Relaxed structures: amorphous Al0.6Sn0.4O1.24N0.31 on GaN

The learned potential PET-MAD made the insulator by melting and quenching. DFT then relaxed each cell, the stacks only partly.

A periodic stack with two interfaces, and hydrogen caps where the channel is cut (Al30Ga120H18N138O67Sn20), relaxed in r2SCAN:
393
Lattice="9.5674 5.5237 0 -9.5674 5.5237 0 0 0 47.2822" pbc="T T T"
Ga 1.646 2.764 0.037
Ga 6.452 5.519 0.047
Ga -1.601 2.778 0.051
Ga -9.493 5.53 0.147
Ga -6.351 5.511 0.069
Ga -0.017 5.5 0.095
Ga -1.571 8.294 0.139
N 0.023 1.867 0.641
N -4.767 4.578 0.623
N 1.623 4.604 0.596
N 4.834 4.605 0.647
N 3.209 7.302 0.622
N -3.169 7.358 0.632
N -3.177 1.84 0.653
N -1.613 4.607 0.677
N -6.352 7.352 0.676
N 0.031 7.351 0.669
N -1.524 10.134 0.719
N 1.639 10.076 0.66
Ga -3.193 1.843 2.599
Ga 0.001 1.853 2.61
Ga -4.776 4.598 2.579
Ga -1.606 4.608 2.606
Ga 1.606 4.609 2.581
Ga 4.785 4.606 2.583
Ga 7.976 4.606 2.645
Ga -6.371 7.364 2.611
Ga -3.194 7.358 2.587
Ga 0.011 7.367 2.61
Ga 3.191 7.353 2.568
Ga 1.606 10.11 2.609
N 0 0 3.237
N -4.784 2.762 3.237
N -1.595 2.762 3.237
N 1.595 2.762 3.237
N 4.784 2.762 3.237
N -6.378 5.524 3.237
N -3.189 5.524 3.237
N 0 5.524 3.237
N 3.189 5.524 3.237
N 6.378 5.524 3.237
N -1.595 8.286 3.237
N 1.595 8.286 3.237
Ga 0 0 5.194
Ga -4.784 2.762 5.194
Ga -1.595 2.762 5.194
Ga 1.595 2.762 5.194
Ga 4.784 2.762 5.194
Ga -6.378 5.524 5.194
Ga -3.189 5.524 5.194
Ga 0 5.524 5.194
Ga 3.189 5.524 5.194
Ga 6.378 5.524 5.194
Ga -1.595 8.286 5.194
Ga 1.595 8.286 5.194
N -3.189 1.841 5.835
N 0 1.841 5.835
N 3.189 1.841 5.835
N -7.973 4.603 5.835
N -4.784 4.603 5.835
N -1.595 4.603 5.835
N 1.595 4.603 5.835
N 4.784 4.603 5.835
N 7.973 4.603 5.835
N -3.189 7.365 5.835
N 0 7.365 5.835
N 3.189 7.365 5.835
Ga -3.189 1.841 7.792
Ga 0 1.841 7.792
Ga 3.189 1.841 7.792
Ga -7.973 4.603 7.792
Ga -4.784 4.603 7.792
Ga -1.595 4.603 7.792
Ga 1.595 4.603 7.792
Ga 4.784 4.603 7.792
Ga 7.973 4.603 7.792
Ga -3.189 7.365 7.792
Ga 0 7.365 7.792
Ga 3.189 7.365 7.792
N 0 0 8.432
N -4.784 2.762 8.432
N -1.595 2.762 8.432
N 1.595 2.762 8.432
N 4.784 2.762 8.432
N -6.378 5.524 8.432
N -3.189 5.524 8.432
N 0 5.524 8.432
N 3.189 5.524 8.432
N 6.378 5.524 8.432
N -1.595 8.286 8.432
N 1.595 8.286 8.432
Ga 0 0 10.389
Ga -4.784 2.762 10.389
Ga -1.595 2.762 10.389
Ga 1.595 2.762 10.389
Ga 4.784 2.762 10.389
Ga -6.378 5.524 10.389
Ga -3.189 5.524 10.389
Ga 0 5.524 10.389
Ga 3.189 5.524 10.389
Ga 6.378 5.524 10.389
Ga -1.595 8.286 10.389
Ga 1.595 8.286 10.389
N -3.189 1.841 11.029
N 0 1.841 11.029
N 3.189 1.841 11.029
N -7.973 4.603 11.029
N -4.784 4.603 11.029
N -1.595 4.603 11.029
N 1.595 4.603 11.029
N 4.784 4.603 11.029
N 7.973 4.603 11.029
N -3.189 7.365 11.029
N 0 7.365 11.029
N 3.189 7.365 11.029
H -3.189 1.841 12.049
H 0 1.841 12.049
H 3.189 1.841 12.049
H -7.973 4.603 12.049
H -1.595 4.603 12.049
H 4.784 4.603 12.049
H -3.189 7.365 12.049
H 0 7.365 12.049
H 3.189 7.365 12.049
H -3.189 1.841 16.009
H 0 1.841 16.009
H 3.189 1.841 16.009
H -7.973 4.603 16.009
H -1.595 4.603 16.009
H 4.784 4.603 16.009
H -3.189 7.365 16.009
H 0 7.365 16.009
H 3.189 7.365 16.009
N -3.189 1.841 17.029
N 0 1.841 17.029
N 3.189 1.841 17.029
N -7.973 4.603 17.029
N -4.784 4.603 17.029
N -1.595 4.603 17.029
N 1.595 4.603 17.029
N 4.784 4.603 17.029
N 7.973 4.603 17.029
N -3.189 7.365 17.029
N 0 7.365 17.029
N 3.189 7.365 17.029
Ga 0 0 17.669
Ga -4.784 2.762 17.669
Ga -1.595 2.762 17.669
Ga 1.595 2.762 17.669
Ga 4.784 2.762 17.669
Ga -6.378 5.524 17.669
Ga -3.189 5.524 17.669
Ga 0 5.524 17.669
Ga 3.189 5.524 17.669
Ga 6.378 5.524 17.669
Ga -1.595 8.286 17.669
Ga 1.595 8.286 17.669
N 0 0 19.626
N -4.784 2.762 19.626
N -1.595 2.762 19.626
N 1.595 2.762 19.626
N 4.784 2.762 19.626
N -6.378 5.524 19.626
N -3.189 5.524 19.626
N 0 5.524 19.626
N 3.189 5.524 19.626
N 6.378 5.524 19.626
N -1.595 8.286 19.626
N 1.595 8.286 19.626
Ga -3.189 1.841 20.266
Ga 0 1.841 20.266
Ga 3.189 1.841 20.266
Ga -7.973 4.603 20.266
Ga -4.784 4.603 20.266
Ga -1.595 4.603 20.266
Ga 1.595 4.603 20.266
Ga 4.784 4.603 20.266
Ga 7.973 4.603 20.266
Ga -3.189 7.365 20.266
Ga 0 7.365 20.266
Ga 3.189 7.365 20.266
N -3.189 1.841 22.223
N 0 1.841 22.223
N 3.189 1.841 22.223
N -7.973 4.603 22.223
N -4.784 4.603 22.223
N -1.595 4.603 22.223
N 1.595 4.603 22.223
N 4.784 4.603 22.223
N 7.973 4.603 22.223
N -3.189 7.365 22.223
N 0 7.365 22.223
N 3.189 7.365 22.223
Ga 0 0 22.863
Ga -4.784 2.762 22.863
Ga -1.595 2.762 22.863
Ga 1.595 2.762 22.863
Ga 4.784 2.762 22.863
Ga -6.378 5.524 22.863
Ga -3.189 5.524 22.863
Ga 0 5.524 22.863
Ga 3.189 5.524 22.863
Ga 6.378 5.524 22.863
Ga -1.595 8.286 22.863
Ga 1.595 8.286 22.863
N 0 0 24.82
N -4.784 2.762 24.82
N -1.595 2.762 24.82
N 1.595 2.762 24.82
N 4.784 2.762 24.82
N -6.378 5.524 24.82
N -3.189 5.524 24.82
N 0 5.524 24.82
N 3.189 5.524 24.82
N 6.378 5.524 24.82
N -1.595 8.286 24.82
N 1.595 8.286 24.82
Ga -1.614 4.598 25.41
Ga 1.597 4.597 25.441
Ga -0.012 7.384 25.431
Ga -3.192 1.845 25.474
Ga -0.011 1.827 25.48
Ga -7.984 4.613 25.467
Ga -4.784 4.6 25.465
Ga 4.78 4.607 25.484
Ga 7.975 4.61 25.508
Ga -6.368 7.367 25.467
Ga -3.189 7.371 25.472
Ga 3.2 7.36 25.482
N -1.668 4.613 27.318
N -0.043 1.798 27.439
N 3.202 1.849 27.411
N -3.2 1.874 27.4
N -4.806 4.61 27.401
N 1.535 4.584 27.382
N 4.744 4.628 27.428
N -3.199 7.389 27.408
N -0.04 7.417 27.359
N 1.56 10.14 27.427
N 7.964 4.631 27.477
N 3.192 7.352 27.451
Ga -0.09 5.54 27.823
Ga 1.57 2.732 28.009
Ga -1.603 2.809 28.022
Ga -6.391 5.536 28.022
Ga -3.225 5.55 28.014
Ga 1.575 8.278 27.955
Ga -4.777 2.784 28.103
Ga 4.783 2.788 28.088
Ga 3.123 5.486 28.094
Ga 6.34 5.568 28.091
Ga -1.631 8.306 28.119
Ga -0.002 11.025 28.183
O -0.413 5.758 29.612
O 1.505 2.202 29.743
O -1.667 3.138 29.841
O -6.462 5.125 29.815
O 1.512 8.165 29.834
O -4.504 2.908 29.941
O 4.939 2.925 29.913
O -3.25 5.683 29.881
N 2.826 5.216 30.002
N 6.329 5.815 29.971
O -1.902 8.464 29.955
O 0.147 10.531 30.195
Sn 1.207 6.286 30.649
Al -2.961 2.203 30.718
Al 1.805 9.751 30.656
Al -1.658 4.855 30.824
Sn 4.683 4.796 30.987
Al -3.274 7.506 30.96
Sn -4.813 4.7 31.149
Sn 7.809 4.679 31.087
Sn 1.603 3.279 31.302
O 0.167 4.562 31.678
O -1.782 6.527 31.712
O -3.016 3.808 31.822
O 6.191 3.759 31.991
O 7.522 6.661 32.009
N -6.567 3.966 32.105
N -4.567 6.523 32.076
O 3.324 3.773 32.234
O 4.667 6.474 32.392
O 1.171 7.14 32.434
O 1.585 1.849 32.77
Al -0.634 7.236 32.818
O -0.924 8.992 32.969
Sn 3.28 7.812 33.102
Sn -5.827 7.544 33.2
Sn 6.529 6.842 33.752
O -0.805 6.126 34.139
Sn 0.126 1.932 34.275
O -1.741 2.852 34.264
O 8.254 5.854 34.434
O 4.981 8.069 34.468
Sn -2.631 4.828 34.59
Al -1.245 9.619 34.614
O 4.257 2.76 34.885
O 0.889 3.699 34.889
O 2.531 7.3 34.938
O 5.56 5.581 35.076
O 1.385 0.843 35.334
Al 0.172 5.228 35.259
O -2.539 8.903 35.647
O 0.121 9.3 35.652
Al 5.165 3.916 35.813
Sn 4.254 6.855 36.003
Al 1.329 8.07 36.127
O -1.276 4.822 36.28
O 0.697 6.447 36.507
Al -8.504 5.15 36.607
O 3.781 5.042 36.771
Sn 1.845 2.624 37.034
N 2.159 9.308 37.122
Al -2.467 8.374 37.354
O 5.378 3.208 37.528
Al -0.5 5.637 37.626
O 4.595 8.02 37.608
N 0.672 1.003 37.849
Al -6.064 3.989 38.239
O -1.457 7.032 38.164
N -2.098 2.566 38.315
O 0.529 4.412 38.336
Al 4.269 4.421 38.45
O 5.656 5.691 38.541
N -2.132 3.625 38.594
O -5.446 5.575 38.595
O -1.768 9.414 38.599
N 3.055 3.07 39.106
Al 4.674 7.094 39.15
Al 6.838 4.962 39.614
Al -6.086 6.832 39.567
Al -0.94 8.125 39.557
Sn 0.227 0.9 39.774
O 3.558 8.599 39.825
N 3.395 5.839 39.864
O 0.696 8.538 39.934
Sn 1.62 4.244 39.989
O -7.471 6.008 40.489
N 8.145 5.726 40.592
Sn 2.066 7.295 40.562
O 5.585 7.321 40.683
O 5.503 4.344 40.768
O 0.396 2.701 40.922
N 0.696 5.792 40.922
O -1.931 7.898 40.934
Sn -4.073 3.874 41.146
O -5.346 7.084 41.253
Al 4.661 5.979 41.515
Al 5.055 2.983 41.836
Al -6.719 6.199 42.056
Al 7.719 5.752 42.305
O 3.239 6.965 42.41
Al 0.087 5.451 42.556
Al -1.649 8.227 42.569
Al 0.091 2.758 42.698
O -5.937 4.839 42.813
O 3.851 3.722 42.98
O -1.159 4.309 43.037
N 5.891 5.857 42.965
O 1.627 1.383 43.146
O -3.307 8.346 43.145
O -1.178 1.591 43.219
O -3.655 3.432 43.16
O -1.108 9.853 43.179
O 1.201 4.15 43.266
O -0.472 7.042 43.252
Sn -3.053 1.838 44.315
Al 2.593 3.787 44.278
Sn 5.376 4.345 44.372
Sn -4.827 4.614 44.444
Sn 3.117 7.134 44.429
Al -1.7 4.614 44.701
Al -7.881 6.432 44.836
Al -1.13 10.195 44.913
Al -0.099 7.29 44.955
N 3.394 5.251 45.213
N -3.217 5.455 45.287
N 1.526 7.951 45.324
N 4.704 8.164 45.324
O 1.8 2.592 45.451
O 4.676 2.847 45.474
O -1.733 2.981 45.477
O -6.47 5.534 45.465
N 6.844 5.49 45.464
O -9.312 5.591 45.513
O -0.4 5.624 45.522
O -1.226 8.526 45.568
Ga -3.197 5.532 47.171
Ga 3.254 5.466 47.162
Ga 1.643 8.235 47.207
Ga 4.779 8.244 47.265
Ga -4.763 8.281 47.27

A periodic stack with two interfaces, and hydrogen caps where the channel is cut (Al30Ga120H18N138O67Sn20), relaxed in r2SCAN:
393
Lattice="9.5674 5.5237 0 -9.5674 5.5237 0 0 0 47.7164" pbc="T T T"
Ga -1.604 2.749 0.001
Ga -0.014 5.528 0.044
Ga -1.638 8.282 0.009
Ga 3.14 5.509 0.051
Ga 6.366 5.497 0.052
Ga 9.535 5.524 0.108
Ga 1.559 8.325 0.055
Ga 4.761 8.293 0.128
N -0.012 1.857 0.641
N 3.192 1.856 0.611
N -4.804 4.62 0.636
N -1.625 4.603 0.577
N 4.749 4.603 0.621
N -3.213 7.337 0.631
N -7.963 4.643 0.651
N 1.564 4.587 0.665
N 6.368 7.348 0.657
N -0.024 7.37 0.668
N 3.153 7.357 0.672
N -1.612 10.11 0.699
Ga 0.002 1.851 2.592
Ga -7.96 4.613 2.592
Ga -4.788 4.621 2.573
Ga -1.608 4.607 2.561
Ga 1.589 4.597 2.599
Ga 4.778 4.597 2.59
Ga -6.378 7.364 2.561
Ga -3.193 7.355 2.571
Ga -0.005 7.368 2.603
Ga 3.181 7.363 2.615
Ga 6.381 7.362 2.606
Ga -1.595 10.119 2.62
N 0 0 3.237
N -4.784 2.762 3.237
N -1.595 2.762 3.237
N 1.595 2.762 3.237
N 4.784 2.762 3.237
N -6.378 5.524 3.237
N -3.189 5.524 3.237
N 0 5.524 3.237
N 3.189 5.524 3.237
N 6.378 5.524 3.237
N -1.595 8.286 3.237
N 1.595 8.286 3.237
Ga 0 0 5.194
Ga -4.784 2.762 5.194
Ga -1.595 2.762 5.194
Ga 1.595 2.762 5.194
Ga 4.784 2.762 5.194
Ga -6.378 5.524 5.194
Ga -3.189 5.524 5.194
Ga 0 5.524 5.194
Ga 3.189 5.524 5.194
Ga 6.378 5.524 5.194
Ga -1.595 8.286 5.194
Ga 1.595 8.286 5.194
N -3.189 1.841 5.835
N 0 1.841 5.835
N 3.189 1.841 5.835
N -7.973 4.603 5.835
N -4.784 4.603 5.835
N -1.595 4.603 5.835
N 1.595 4.603 5.835
N 4.784 4.603 5.835
N 7.973 4.603 5.835
N -3.189 7.365 5.835
N 0 7.365 5.835
N 3.189 7.365 5.835
Ga -3.189 1.841 7.792
Ga 0 1.841 7.792
Ga 3.189 1.841 7.792
Ga -7.973 4.603 7.792
Ga -4.784 4.603 7.792
Ga -1.595 4.603 7.792
Ga 1.595 4.603 7.792
Ga 4.784 4.603 7.792
Ga 7.973 4.603 7.792
Ga -3.189 7.365 7.792
Ga 0 7.365 7.792
Ga 3.189 7.365 7.792
N 0 0 8.432
N -4.784 2.762 8.432
N -1.595 2.762 8.432
N 1.595 2.762 8.432
N 4.784 2.762 8.432
N -6.378 5.524 8.432
N -3.189 5.524 8.432
N 0 5.524 8.432
N 3.189 5.524 8.432
N 6.378 5.524 8.432
N -1.595 8.286 8.432
N 1.595 8.286 8.432
Ga 0 0 10.389
Ga -4.784 2.762 10.389
Ga -1.595 2.762 10.389
Ga 1.595 2.762 10.389
Ga 4.784 2.762 10.389
Ga -6.378 5.524 10.389
Ga -3.189 5.524 10.389
Ga 0 5.524 10.389
Ga 3.189 5.524 10.389
Ga 6.378 5.524 10.389
Ga -1.595 8.286 10.389
Ga 1.595 8.286 10.389
N -3.189 1.841 11.029
N 0 1.841 11.029
N 3.189 1.841 11.029
N -7.973 4.603 11.029
N -4.784 4.603 11.029
N -1.595 4.603 11.029
N 1.595 4.603 11.029
N 4.784 4.603 11.029
N 7.973 4.603 11.029
N -3.189 7.365 11.029
N 0 7.365 11.029
N 3.189 7.365 11.029
H -3.189 1.841 12.049
H 0 1.841 12.049
H 3.189 1.841 12.049
H -7.973 4.603 12.049
H -1.595 4.603 12.049
H 4.784 4.603 12.049
H -3.189 7.365 12.049
H 0 7.365 12.049
H 3.189 7.365 12.049
H -3.189 1.841 16.009
H 0 1.841 16.009
H 3.189 1.841 16.009
H -7.973 4.603 16.009
H -1.595 4.603 16.009
H 4.784 4.603 16.009
H -3.189 7.365 16.009
H 0 7.365 16.009
H 3.189 7.365 16.009
N -3.189 1.841 17.029
N 0 1.841 17.029
N 3.189 1.841 17.029
N -7.973 4.603 17.029
N -4.784 4.603 17.029
N -1.595 4.603 17.029
N 1.595 4.603 17.029
N 4.784 4.603 17.029
N 7.973 4.603 17.029
N -3.189 7.365 17.029
N 0 7.365 17.029
N 3.189 7.365 17.029
Ga 0 0 17.669
Ga -4.784 2.762 17.669
Ga -1.595 2.762 17.669
Ga 1.595 2.762 17.669
Ga 4.784 2.762 17.669
Ga -6.378 5.524 17.669
Ga -3.189 5.524 17.669
Ga 0 5.524 17.669
Ga 3.189 5.524 17.669
Ga 6.378 5.524 17.669
Ga -1.595 8.286 17.669
Ga 1.595 8.286 17.669
N 0 0 19.626
N -4.784 2.762 19.626
N -1.595 2.762 19.626
N 1.595 2.762 19.626
N 4.784 2.762 19.626
N -6.378 5.524 19.626
N -3.189 5.524 19.626
N 0 5.524 19.626
N 3.189 5.524 19.626
N 6.378 5.524 19.626
N -1.595 8.286 19.626
N 1.595 8.286 19.626
Ga -3.189 1.841 20.266
Ga 0 1.841 20.266
Ga 3.189 1.841 20.266
Ga -7.973 4.603 20.266
Ga -4.784 4.603 20.266
Ga -1.595 4.603 20.266
Ga 1.595 4.603 20.266
Ga 4.784 4.603 20.266
Ga 7.973 4.603 20.266
Ga -3.189 7.365 20.266
Ga 0 7.365 20.266
Ga 3.189 7.365 20.266
N -3.189 1.841 22.223
N 0 1.841 22.223
N 3.189 1.841 22.223
N -7.973 4.603 22.223
N -4.784 4.603 22.223
N -1.595 4.603 22.223
N 1.595 4.603 22.223
N 4.784 4.603 22.223
N 7.973 4.603 22.223
N -3.189 7.365 22.223
N 0 7.365 22.223
N 3.189 7.365 22.223
Ga 0 0 22.863
Ga -4.784 2.762 22.863
Ga -1.595 2.762 22.863
Ga 1.595 2.762 22.863
Ga 4.784 2.762 22.863
Ga -6.378 5.524 22.863
Ga -3.189 5.524 22.863
Ga 0 5.524 22.863
Ga 3.189 5.524 22.863
Ga 6.378 5.524 22.863
Ga -1.595 8.286 22.863
Ga 1.595 8.286 22.863
N 0 0 24.82
N -4.784 2.762 24.82
N -1.595 2.762 24.82
N 1.595 2.762 24.82
N 4.784 2.762 24.82
N -6.378 5.524 24.82
N -3.189 5.524 24.82
N 0 5.524 24.82
N 3.189 5.524 24.82
N 6.378 5.524 24.82
N -1.595 8.286 24.82
N 1.595 8.286 24.82
Ga -1.591 4.614 25.447
Ga 6.371 7.367 25.433
Ga 0.018 1.833 25.462
Ga -4.782 4.61 25.469
Ga 1.598 4.6 25.462
Ga 4.776 4.603 25.463
Ga -6.364 7.363 25.469
Ga -3.189 7.368 25.477
Ga 0 7.372 25.485
Ga 3.182 7.366 25.477
Ga -1.588 10.127 25.457
Ga 1.596 10.119 25.458
N 0.05 1.825 27.422
N -3.188 1.863 27.38
N -4.753 4.616 27.433
N -1.569 4.616 27.407
N 1.612 4.603 27.403
N 4.779 4.62 27.414
N 7.984 4.613 27.398
N -6.3 7.352 27.4
N -3.168 7.361 27.439
N 3.19 7.372 27.432
N 1.608 10.101 27.375
N -0.011 7.367 27.452
Ga -1.552 2.747 27.898
Ga -4.792 2.777 28.023
Ga -6.383 5.515 28.032
Ga 0.039 5.523 28.018
Ga 6.388 5.537 27.97
Ga 1.666 2.759 28.089
Ga -3.167 5.533 28.065
Ga 3.188 5.538 28.068
Ga -4.736 8.302 28.089
Ga -1.6 8.303 28.093
Ga 1.589 8.294 28.144
Ga 0.032 11.014 28.051
O -1.751 2.853 29.777
O 6.423 5.776 29.823
N 1.957 2.611 29.899
O -4.695 2.785 29.914
O 5.126 3.121 29.917
O -6.5 5.235 29.852
O -0.013 5.334 29.948
O -2.846 5.435 29.931
O 3.009 5.443 29.938
O -1.745 8.583 29.913
O 0.201 10.857 29.885
N 1.598 8.187 30.034
Al -3.148 1.95 30.411
Al -1.422 4.437 30.476
Al -6.202 3.706 30.835
Al 6.541 4.167 30.822
Sn 3.394 3.596 30.95
Sn -7.972 6.41 30.925
Sn 1.495 6.318 31.074
Sn -0.117 9.071 31.16
Al -3.468 5.45 31.593
O 4.974 4.638 31.856
O -5.041 4.73 31.918
O -7.665 4.427 32.095
O -2.103 4.411 32.12
O 3.333 7.646 32.051
N -1.643 10.08 32.077
O 2.013 4.548 32.233
N 0.2 1.637 32.254
N -2.95 1.838 32.264
O 3.057 1.819 32.266
Sn 4.847 6.457 32.612
O -3.705 6.829 32.621
N 0.542 7.4 32.604
Al 8.236 6.213 32.712
Al -5.419 6.146 33.007
Al 2.001 8.468 33.073
Sn 1.157 3.02 33.357
Al -2.025 3.191 33.546
O -0.48 4.11 34.108
O -1.437 1.497 34.31
O 4.191 5.977 34.39
Al -3.518 7.204 34.437
O 5.425 3.268 34.516
O 2.794 8.5 34.605
N -4.921 5.858 34.716
O 2.21 2.876 34.947
O -2.949 3.348 35.149
Sn -0.348 6.004 35.072
Al 5.146 4.692 35.306
Al 3.008 6.928 35.41
N -1.981 7.192 35.434
Sn -5.145 4.167 35.719
Al -2.254 1.606 35.829
N 1.61 5.778 35.776
O 6.232 5.816 36.143
Al 2.314 4.018 36.212
O 3.984 4.557 36.638
Al -2.156 4.103 36.785
N 4.007 7.707 36.772
O -6.639 4.668 37.038
N -0.96 5.443 37.122
O -1.583 2.493 37.169
O -3.789 4.554 37.266
Al -1.944 7.065 37.375
O 1.435 3.722 37.706
Sn 4.77 6.085 37.828
O 1.269 7.745 37.871
Al 2.819 8.582 37.94
O 0.739 0.912 38.032
Sn 0.981 5.668 38.015
Al -7.382 5.652 38.296
O -3.443 6.972 38.537
O -1.388 8.3 38.638
Sn -0.111 2.489 38.865
Sn -4.452 5.262 39.026
O 6.259 5.779 38.972
O 3.114 5.903 38.978
N -5.911 3.648 39.484
O -6.146 6.37 39.523
N 2.123 9.693 39.534
O 0.203 6.096 39.736
Al -2.729 8.047 39.845
Sn 0.453 8.079 39.792
O -3.383 4.3 40.333
Al 6.414 5.62 40.706
Al 3.227 5.878 40.785
Al -6.999 5.431 40.883
O 6.047 3.779 40.964
O -2.074 7.082 41.111
O 2.092 7.211 41.16
O 7.977 5.95 41.306
Sn -4.693 3.251 41.408
N 4.925 6.665 41.418
O 3.403 4.292 41.472
N 0.008 9.177 41.481
O 1.378 0.978 41.614
O -6.379 4.277 42.056
Al 9.431 5.517 42.164
Al 4.662 3.473 42.383
Sn -1.591 8.257 42.584
Sn 1.668 8.427 42.665
O -4.022 4.126 43.116
O -5.949 7.551 43.197
Sn 1.587 2.289 43.29
Al 4.834 6.364 43.259
O -0.212 1.361 43.508
O 1.322 4.192 43.522
O -3.468 7.933 43.498
O 0.007 7.407 43.591
O 1.059 10.131 43.597
O 4.978 4.675 43.695
O 3.305 7.33 43.683
O -1.857 9.949 43.79
O 6.292 7.12 43.956
Al 6.216 3.786 44.806
Sn 7.96 6.23 44.832
Sn -4.865 6.523 44.756
Sn -3.428 3.468 44.854
Al 1.492 4.653 45.203
Al -8.078 4.737 45.274
Al -0.062 7.429 45.344
Al 3.064 7.425 45.417
N -3.377 5.352 45.663
N -6.538 5.668 45.677
O -4.519 8.27 45.842
N 1.528 8.395 45.834
O -1.81 2.546 45.858
O 1.569 3.042 45.864
O 0.189 5.72 45.882
O 2.861 5.702 45.889
O -1.555 8.142 45.901
O 6.562 5.196 45.957
O 4.594 8.119 45.989
O -0.003 11.037 45.968
Ga -3.224 5.524 47.56
Ga -6.368 5.555 47.579
Ga 1.593 2.741 47.659
Ga -4.782 8.285 47.691
